Relaxed structures from a DFT study of Nb on Si's site paired with one Si vacancy in NbSi2 (P6222)

They can include metastable forms and reference structures, such as a clean host or a free molecule. Learned potentials proposed many of the starting structures, and made any amorphous part.

A periodic cell (Nb55Si106), relaxed in r2SCAN:
161
Lattice="0 0 13.1637 14.3827 0 0 7.1914 12.4558 0" pbc="T T T"
Nb 3.653 2.087 0.996
Si 15.562 3.52 1.019
Si 5.948 0.654 1.095
Si 10.745 0.666 1.097
Nb 8.396 2.078 1.097
Nb 13.205 2.087 1.08
Si 6.055 3.498 1.094
Si 10.865 3.486 1.114
Si 3.522 4.798 1.118
Si 8.335 4.809 1.1
Si 13.115 4.825 1.066
Nb 5.997 6.231 1.094
Nb 10.776 6.233 1.093
Nb 15.586 6.253 1.09
Si 8.448 7.649 1.1
Si 13.239 7.651 1.09
Si 18.046 7.656 1.099
Si 5.939 8.97 1.106
Si 10.739 8.964 1.092
Si 15.531 8.972 1.097
Nb 8.403 10.388 1.108
Nb 13.202 10.381 1.092
Nb 17.993 10.391 1.102
Si 10.87 11.791 1.059
Si 15.652 11.803 1.1
Si 1.147 0.746 1.187
Si 20.481 11.856 1.155
Nb 2.175 2.529 3.215
Nb 7.194 0.005 3.292
Si 4.759 1.339 3.275
Si 9.602 1.327 3.292
Si 7.188 2.83 3.289
Si 12.07 2.779 3.311
Nb 4.797 4.148 3.301
Nb 9.592 4.147 3.292
Nb 14.338 4.244 3.266
Si 16.779 5.429 3.286
Si 7.183 5.46 3.294
Si 11.977 5.459 3.288
Si 4.796 6.981 3.29
Si 9.585 6.974 3.294
Si 14.386 6.998 3.289
Nb 7.19 8.314 3.296
Nb 11.989 8.298 3.291
Nb 16.783 8.296 3.291
Si 9.596 9.591 3.298
Si 14.388 9.624 3.291
Si 19.18 9.629 3.293
Si 7.181 11.142 3.308
Si 12.016 11.135 3.291
Si 16.793 11.155 3.3
Nb 9.647 12.317 3.289
Nb 19.144 12.445 3.306
Si 13.257 0.671 5.445
Si 3.508 3.466 5.448
Si 3.613 0.691 5.472
Si 8.449 0.657 5.487
Nb 6 2.062 5.484
Nb 10.779 2.08 5.494
Si 8.329 3.492 5.484
Si 13.148 3.475 5.472
Si 6.042 4.801 5.491
Si 10.848 4.803 5.489
Si 15.638 4.791 5.462
Nb 8.392 6.219 5.488
Nb 13.182 6.231 5.487
Nb 17.97 6.227 5.485
Si 5.93 7.64 5.489
Si 10.729 7.64 5.485
Si 15.522 7.651 5.486
Si 8.446 8.957 5.493
Si 13.241 8.964 5.484
Si 18.032 8.962 5.489
Nb 5.984 10.36 5.495
Nb 10.79 10.372 5.491
Nb 15.578 10.383 5.485
Si 8.298 11.815 5.468
Si 13.13 11.793 5.487
Si 17.928 11.799 5.502
Nb 15.536 2.061 5.591
Si 1.14 0.638 7.71
Si 5.927 0.652 7.676
Si 10.733 0.66 7.683
Nb 3.587 2.073 7.68
Nb 8.385 2.073 7.679
Nb 13.18 2.079 7.694
Si 6.047 3.485 7.676
Si 10.846 3.494 7.683
Si 15.642 3.511 7.697
Si 3.534 4.796 7.665
Si 8.325 4.806 7.68
Si 13.121 4.805 7.671
Nb 5.985 6.219 7.681
Nb 10.782 6.227 7.682
Nb 15.584 6.234 7.673
Si 8.442 7.64 7.68
Si 13.243 7.642 7.678
Si 18.032 7.644 7.682
Si 5.935 8.958 7.689
Si 10.727 8.962 7.682
Si 15.524 8.964 7.679
Nb 8.385 10.372 7.679
Nb 13.185 10.377 7.68
Nb 17.982 10.379 7.688
Si 10.841 11.797 7.671
Si 15.644 11.795 7.68
Si 20.423 11.813 7.659
Nb 7.197 0.002 9.868
Nb 11.989 0.002 9.879
Si 4.792 1.32 9.867
Si 9.59 1.32 9.874
Si 14.383 1.312 9.87
Si 2.399 2.846 9.861
Si 7.19 2.837 9.871
Si 11.983 2.84 9.877
Nb 4.799 4.163 9.867
Nb 9.584 4.155 9.873
Nb 14.379 4.16 9.875
Si 7.193 5.471 9.874
Si 11.985 5.468 9.869
Si 16.786 5.483 9.861
Si 4.796 6.991 9.877
Si 9.587 6.989 9.873
Si 14.388 6.991 9.865
Nb 7.192 8.304 9.878
Nb 11.987 8.302 9.869
Nb 16.784 8.311 9.876
Si 9.587 9.621 9.87
Si 14.386 9.622 9.872
Si 19.186 9.628 9.884
Si 7.193 11.137 9.884
Si 11.987 11.141 9.864
Si 16.784 11.144 9.877
Nb 9.59 12.445 9.874
Si 3.651 0.642 12.036
Nb 1.208 2.077 12.028
Si 3.523 3.522 12.031
Si 8.451 0.66 12.068
Si 13.253 0.668 12.074
Nb 5.984 2.077 12.062
Nb 10.792 2.082 12.071
Si 8.33 3.495 12.069
Si 13.127 3.488 12.066
Si 6.051 4.817 12.065
Si 10.843 4.808 12.069
Si 15.645 4.83 12.053
Nb 8.391 6.228 12.068
Nb 13.181 6.237 12.056
Nb 17.976 6.24 12.069
Si 10.73 7.645 12.064
Si 5.937 7.655 12.074
Si 15.522 7.658 12.061
Si 8.448 8.971 12.071
Si 13.241 8.968 12.061
Si 18.041 8.972 12.072
Nb 6 10.392 12.09
Nb 10.791 10.374 12.056
Nb 15.581 10.387 12.066
Si 8.344 11.823 12.097
Si 13.133 11.796 12.057
Si 17.928 11.803 12.074

A periodic cell (Nb55Si106), relaxed in r2SCAN:
161
Lattice="0 0 13.1637 14.3827 0 0 7.1914 12.4558 0" pbc="T T T"
Nb 3.638 2.064 0.98
Nb 8.413 2.081 1.047
Si 15.618 3.507 1.046
Si 1.177 0.706 1.101
Si 5.989 0.699 1.103
Si 10.714 0.663 1.117
Nb 13.179 2.072 1.09
Si 10.844 3.494 1.094
Si 3.548 4.783 1.102
Si 8.301 4.771 1.135
Si 13.117 4.809 1.075
Nb 5.994 6.24 1.094
Nb 10.781 6.226 1.095
Nb 15.585 6.239 1.088
Si 8.447 7.641 1.1
Si 13.241 7.644 1.094
Si 18.046 7.652 1.096
Si 5.94 8.963 1.097
Si 10.731 8.964 1.095
Si 15.529 8.966 1.093
Nb 8.389 10.384 1.094
Nb 13.194 10.38 1.097
Nb 17.987 10.38 1.097
Si 10.869 11.801 1.073
Si 15.651 11.801 1.091
Si 20.433 11.803 1.097
Si 6.089 3.461 1.152
Si 4.895 1.417 3.245
Nb 11.986 0.009 3.293
Si 14.39 1.322 3.319
Si 9.481 1.395 3.304
Nb 2.404 2.664 3.292
Si 11.976 2.82 3.29
Nb 4.788 4.169 3.314
Nb 9.621 4.16 3.293
Nb 14.359 4.164 3.26
Si 7.189 5.403 3.293
Si 11.978 5.452 3.295
Si 16.793 5.471 3.284
Si 4.801 6.982 3.296
Si 9.583 6.974 3.288
Si 14.381 6.985 3.287
Nb 7.191 8.293 3.293
Nb 11.985 8.304 3.287
Nb 16.78 8.298 3.289
Si 9.588 9.611 3.289
Si 14.382 9.618 3.289
Si 19.178 9.62 3.291
Si 7.179 11.141 3.291
Si 11.993 11.15 3.288
Si 16.784 11.16 3.287
Nb 9.594 12.39 3.289
Nb 14.378 12.395 3.287
Si 8.303 3.465 5.428
Si 3.633 0.715 5.46
Si 8.405 0.705 5.462
Si 13.23 0.65 5.499
Nb 5.987 2.083 5.527
Nb 10.787 2.073 5.49
Si 3.562 3.519 5.542
Si 13.122 3.49 5.491
Si 6.085 4.779 5.467
Si 10.832 4.804 5.497
Si 15.653 4.788 5.458
Nb 8.392 6.239 5.486
Nb 13.185 6.228 5.484
Nb 17.976 6.243 5.493
Si 5.935 7.643 5.484
Si 10.729 7.644 5.483
Si 15.517 7.652 5.481
Si 8.446 8.963 5.489
Si 13.235 8.964 5.482
Si 18.033 8.97 5.482
Nb 10.787 10.379 5.487
Nb 15.574 10.388 5.474
Nb 20.365 10.382 5.487
Si 8.318 11.797 5.507
Si 13.117 11.805 5.485
Si 17.907 11.808 5.483
Nb 15.532 2.067 5.598
Si 8.34 4.787 7.647
Si 1.136 0.64 7.717
Si 5.94 0.663 7.674
Si 10.726 0.657 7.681
Nb 3.606 2.072 7.7
Nb 8.393 2.075 7.688
Nb 13.187 2.075 7.693
Si 6.063 3.493 7.686
Si 10.845 3.489 7.679
Si 15.653 3.519 7.712
Si 3.539 4.824 7.686
Si 13.123 4.811 7.677
Nb 5.995 6.227 7.676
Nb 10.787 6.229 7.682
Nb 15.585 6.235 7.673
Si 8.446 7.64 7.682
Si 13.241 7.644 7.675
Si 18.039 7.654 7.683
Si 5.939 8.963 7.68
Si 10.728 8.963 7.679
Si 15.521 8.969 7.673
Nb 8.391 10.375 7.685
Nb 13.181 10.377 7.673
Nb 17.984 10.383 7.68
Si 10.844 11.803 7.671
Si 15.643 11.807 7.665
Si 20.432 11.79 7.691
Si 4.798 1.313 9.866
Si 9.589 1.315 9.876
Si 14.379 1.313 9.874
Si 2.401 2.845 9.872
Si 7.196 2.843 9.87
Si 11.978 2.833 9.874
Nb 4.799 4.163 9.868
Nb 9.59 4.157 9.869
Nb 14.378 4.159 9.877
Si 7.194 5.468 9.874
Si 11.983 5.465 9.872
Si 16.78 5.482 9.87
Si 4.796 6.987 9.874
Si 9.584 6.983 9.876
Si 14.385 6.99 9.865
Nb 7.191 8.3 9.875
Nb 11.986 8.3 9.87
Nb 16.78 8.308 9.869
Si 9.588 9.616 9.873
Si 14.382 9.622 9.867
Si 19.178 9.619 9.874
Si 7.193 11.134 9.88
Si 11.987 11.136 9.865
Si 16.778 11.139 9.87
Nb 9.588 12.444 9.873
Nb 14.386 12.453 9.865
Nb 19.174 12.451 9.876
Si 3.662 0.638 12.026
Nb 1.196 2.072 12.038
Nb 5.989 2.077 12.041
Si 3.531 3.516 12.029
Si 8.441 0.663 12.063
Si 13.245 0.655 12.068
Nb 10.78 2.072 12.076
Si 8.325 3.496 12.059
Si 13.119 3.489 12.062
Si 6.047 4.788 12.098
Si 10.838 4.81 12.067
Si 15.645 4.817 12.06
Nb 8.387 6.225 12.074
Nb 13.186 6.227 12.059
Nb 17.976 6.236 12.066
Si 5.937 7.642 12.065
Si 10.728 7.64 12.065
Si 15.526 7.652 12.061
Si 8.449 8.96 12.069
Si 13.242 8.966 12.061
Si 18.036 8.966 12.066
Nb 5.992 10.38 12.068
Nb 10.788 10.371 12.06
Nb 15.579 10.38 12.063
Si 8.329 11.798 12.07
Si 13.13 11.801 12.063
Si 17.92 11.8 12.071

A periodic cell (Nb55Si106), relaxed in r2SCAN:
161
Lattice="0 0 13.1637 14.3827 0 0 7.1914 12.4558 0" pbc="T T T"
Si 13.077 4.815 1.047
Si 1.144 0.691 1.102
Si 5.908 0.672 1.12
Si 10.717 0.651 1.092
Nb 3.579 2.087 1.071
Nb 8.392 2.069 1.088
Nb 13.134 2.069 1.084
Si 6.064 3.489 1.076
Si 10.815 3.494 1.087
Si 15.513 3.468 1.056
Si 8.339 4.812 1.089
Nb 6.004 6.226 1.103
Nb 10.763 6.238 1.083
Nb 15.552 6.191 1.092
Si 13.248 7.641 1.107
Si 17.993 7.603 1.123
Si 8.443 7.657 1.094
Si 15.51 8.947 1.096
Si 5.923 8.958 1.1
Si 10.726 8.973 1.098
Nb 8.384 10.389 1.099
Nb 13.176 10.382 1.097
Nb 17.971 10.372 1.103
Si 10.839 11.818 1.099
Si 15.623 11.789 1.095
Si 20.427 11.8 1.098
Si 3.572 4.834 1.17
Nb 2.395 0.024 3.29
Nb 7.191 0.008 3.291
Nb 11.981 0.008 3.29
Si 9.586 1.319 3.29
Si 4.711 1.411 3.318
Si 14.461 1.411 3.263
Si 7.229 2.821 3.292
Si 11.943 2.821 3.288
Nb 2.395 3.716 3.291
Nb 4.968 4.186 3.316
Nb 9.586 4.162 3.29
Nb 14.204 4.186 3.265
Si 7.242 5.499 3.29
Si 11.931 5.499 3.291
Si 4.725 6.949 3.279
Si 14.447 6.949 3.301
Si 9.586 7.007 3.29
Nb 7.189 8.315 3.29
Nb 11.983 8.315 3.291
Nb 16.777 8.361 3.29
Si 9.586 9.643 3.29
Si 14.373 9.613 3.289
Si 19.182 9.613 3.292
Si 16.777 11.143 3.29
Si 7.19 11.169 3.291
Si 11.981 11.169 3.29
Si 15.6 4.834 5.41
Si 3.646 0.691 5.478
Si 8.455 0.651 5.488
Si 13.264 0.672 5.461
Nb 1.211 2.087 5.509
Nb 6.038 2.069 5.496
Nb 10.78 2.069 5.493
Si 3.659 3.468 5.524
Si 8.357 3.494 5.494
Si 13.108 3.489 5.505
Si 6.095 4.815 5.533
Si 10.834 4.812 5.492
Nb 3.621 6.191 5.489
Nb 8.409 6.238 5.497
Nb 13.168 6.226 5.477
Si 5.924 7.641 5.474
Si 15.562 7.603 5.458
Si 10.729 7.657 5.487
Si 18.045 8.947 5.485
Si 8.446 8.973 5.482
Si 13.249 8.958 5.481
Nb 5.996 10.382 5.484
Nb 10.788 10.389 5.482
Nb 15.583 10.372 5.478
Si 8.333 11.818 5.482
Si 13.128 11.8 5.483
Si 17.931 11.789 5.486
Si 10.727 0.649 7.679
Si 1.143 0.673 7.68
Si 5.934 0.652 7.684
Nb 3.598 2.068 7.694
Nb 8.394 2.073 7.686
Nb 13.178 2.073 7.679
Si 6.064 3.488 7.694
Si 10.843 3.494 7.683
Si 15.64 3.511 7.655
Si 3.537 4.802 7.667
Si 8.335 4.813 7.685
Si 13.119 4.811 7.676
Nb 5.991 6.234 7.684
Nb 10.779 6.232 7.682
Nb 15.585 6.219 7.668
Si 13.244 7.643 7.675
Si 18.031 7.628 7.667
Si 8.445 7.658 7.681
Si 15.522 8.944 7.667
Si 5.935 8.961 7.675
Si 10.729 8.969 7.677
Nb 8.39 10.387 7.676
Nb 13.184 10.375 7.677
Nb 17.978 10.372 7.677
Si 10.85 11.803 7.676
Si 15.64 11.787 7.678
Si 20.433 11.803 7.671
Nb 2.395 0.002 9.872
Si 4.793 1.316 9.88
Si 9.586 1.305 9.872
Si 14.379 1.316 9.865
Si 2.395 2.85 9.872
Si 7.192 2.834 9.875
Si 11.98 2.834 9.869
Nb 4.791 4.151 9.876
Nb 9.586 4.154 9.872
Nb 14.381 4.151 9.868
Si 7.189 5.469 9.878
Si 11.983 5.469 9.867
Si 16.777 5.461 9.872
Si 4.788 6.983 9.878
Si 9.586 6.995 9.872
Si 14.384 6.983 9.866
Nb 7.187 8.305 9.875
Nb 11.985 8.305 9.869
Nb 16.777 8.293 9.872
Si 9.586 9.626 9.872
Si 14.383 9.614 9.872
Si 19.172 9.614 9.873
Si 7.188 11.139 9.87
Si 11.984 11.139 9.874
Si 16.777 11.128 9.872
Nb 14.382 12.451 9.874
Nb 19.172 12.451 9.87
Nb 15.574 2.068 12.05
Si 8.445 0.649 12.066
Si 3.646 0.673 12.064
Si 13.238 0.652 12.061
Nb 5.994 2.073 12.066
Nb 10.778 2.073 12.058
Si 3.532 3.511 12.089
Si 8.329 3.494 12.062
Si 13.108 3.488 12.05
Si 6.053 4.811 12.069
Si 10.837 4.813 12.059
Si 15.635 4.802 12.078
Nb 8.393 6.232 12.062
Nb 13.181 6.234 12.06
Nb 17.97 6.219 12.076
Si 5.928 7.643 12.07
Si 15.524 7.628 12.077
Si 10.727 7.658 12.063
Si 18.033 8.944 12.078
Si 8.443 8.969 12.067
Si 13.237 8.961 12.069
Nb 10.782 10.387 12.069
Nb 15.576 10.372 12.068
Nb 20.371 10.375 12.067
Si 8.322 11.803 12.069
Si 13.122 11.803 12.073
Si 17.915 11.787 12.066

A periodic cell (Nb55Si106), relaxed in r2SCAN:
161
Lattice="0 0 13.1637 14.3827 0 0 7.1914 12.4558 0" pbc="T T T"
Si 10.733 0.645 1.097
Si 1.183 0.699 1.126
Si 5.928 0.661 1.109
Nb 3.624 2.111 1.095
Nb 8.413 2.064 1.086
Nb 13.172 2.076 1.106
Si 6.099 3.487 1.05
Si 10.837 3.489 1.092
Si 3.663 4.833 1.059
Si 8.361 4.808 1.09
Si 13.112 4.813 1.079
Nb 6.042 6.233 1.087
Nb 10.784 6.233 1.091
Nb 15.597 6.216 1.074
Si 13.268 7.63 1.123
Si 18.032 7.611 1.105
Si 8.459 7.651 1.095
Si 15.528 8.94 1.101
Si 5.94 8.958 1.101
Si 10.744 8.968 1.098
Nb 8.396 10.386 1.106
Nb 13.191 10.376 1.1
Nb 17.984 10.369 1.101
Si 10.857 11.81 1.099
Si 15.641 11.785 1.101
Si 20.444 11.8 1.103
Si 15.604 3.469 1.173
Si 9.59 1.295 3.293
Si 4.729 1.353 3.304
Si 14.451 1.353 3.282
Si 7.245 2.803 3.294
Si 11.935 2.803 3.293
Nb 4.971 4.116 3.268
Nb 9.59 4.14 3.293
Nb 14.209 4.116 3.318
Nb 16.781 4.587 3.293
Si 7.233 5.481 3.291
Si 11.947 5.481 3.295
Si 4.715 6.891 3.266
Si 14.465 6.891 3.321
Si 9.59 6.983 3.293
Nb 7.194 8.294 3.292
Nb 11.985 8.294 3.294
Nb 16.781 8.278 3.293
Si 9.59 9.615 3.293
Si 14.386 9.588 3.292
Si 19.177 9.589 3.294
Si 7.186 11.145 3.295
Si 11.994 11.145 3.292
Si 16.781 11.114 3.293
Nb 9.59 12.396 3.293
Nb 14.384 12.442 3.294
Nb 19.179 12.442 3.293
Si 3.576 3.468 5.413
Si 8.447 0.645 5.49
Si 3.614 0.699 5.46
Si 13.252 0.661 5.477
Nb 6.008 2.076 5.48
Nb 10.767 2.064 5.5
Nb 15.555 2.111 5.492
Si 8.342 3.49 5.495
Si 13.08 3.487 5.536
Si 6.068 4.813 5.508
Si 10.819 4.808 5.497
Si 15.517 4.833 5.527
Nb 8.395 6.233 5.495
Nb 13.138 6.233 5.499
Nb 17.965 6.216 5.512
Si 5.912 7.63 5.463
Si 15.53 7.611 5.481
Si 10.721 7.651 5.491
Si 18.035 8.94 5.485
Si 8.436 8.969 5.488
Si 13.24 8.958 5.486
Nb 10.784 10.386 5.481
Nb 15.579 10.369 5.485
Nb 20.372 10.376 5.487
Si 8.322 11.811 5.487
Si 13.118 11.8 5.484
Si 17.922 11.785 5.485
Si 10.731 0.644 7.684
Si 1.145 0.674 7.67
Si 5.932 0.659 7.677
Nb 3.591 2.083 7.671
Nb 8.396 2.07 7.685
Nb 13.185 2.068 7.687
Si 6.057 3.491 7.678
Si 10.84 3.489 7.688
Si 15.639 3.5 7.669
Si 3.536 4.791 7.658
Si 8.333 4.808 7.686
Si 13.112 4.814 7.697
Nb 5.998 6.229 7.682
Nb 10.782 6.229 7.689
Nb 15.578 6.234 7.697
Si 18.032 7.629 7.683
Si 8.449 7.653 7.682
Si 13.241 7.65 7.687
Si 5.934 8.954 7.674
Si 10.727 8.97 7.681
Si 15.518 8.955 7.678
Nb 8.389 10.385 7.68
Nb 13.183 10.382 7.68
Nb 17.977 10.37 7.679
Si 10.846 11.813 7.669
Si 15.638 11.789 7.68
Si 20.432 11.797 7.678
Nb 2.398 0.009 9.875
Si 4.792 1.319 9.869
Si 9.59 1.307 9.875
Si 14.387 1.319 9.881
Si 2.399 2.841 9.875
Si 7.192 2.833 9.869
Si 11.987 2.833 9.88
Nb 9.59 4.148 9.875
Nb 4.795 4.152 9.871
Nb 14.385 4.151 9.879
Si 7.196 5.468 9.872
Si 11.984 5.468 9.878
Si 16.781 5.452 9.875
Si 4.797 6.986 9.867
Si 9.59 6.996 9.875
Si 14.382 6.986 9.883
Nb 7.195 8.307 9.873
Nb 11.985 8.307 9.877
Nb 16.781 8.3 9.875
Si 9.59 9.63 9.875
Si 14.383 9.618 9.877
Si 19.18 9.618 9.873
Si 7.195 11.144 9.875
Si 11.984 11.144 9.874
Si 16.781 11.132 9.875
Nb 14.382 12.452 9.872
Nb 19.18 12.452 9.878
Si 8.449 0.644 12.066
Si 3.652 0.674 12.08
Si 13.248 0.659 12.073
Nb 1.206 2.083 12.079
Nb 5.995 2.068 12.063
Nb 10.783 2.07 12.065
Si 3.541 3.5 12.08
Si 8.339 3.489 12.062
Si 13.123 3.491 12.072
Si 6.067 4.814 12.053
Si 10.847 4.808 12.064
Si 15.644 4.791 12.092
Nb 3.602 6.234 12.053
Nb 8.398 6.229 12.061
Nb 13.182 6.229 12.068
Si 15.53 7.629 12.067
Si 5.938 7.65 12.063
Si 10.731 7.653 12.068
Si 8.452 8.97 12.069
Si 13.245 8.954 12.076
Si 18.045 8.955 12.072
Nb 5.996 10.382 12.07
Nb 10.791 10.385 12.07
Nb 15.585 10.37 12.071
Si 8.334 11.813 12.081
Si 13.13 11.796 12.072
Si 17.924 11.789 12.07
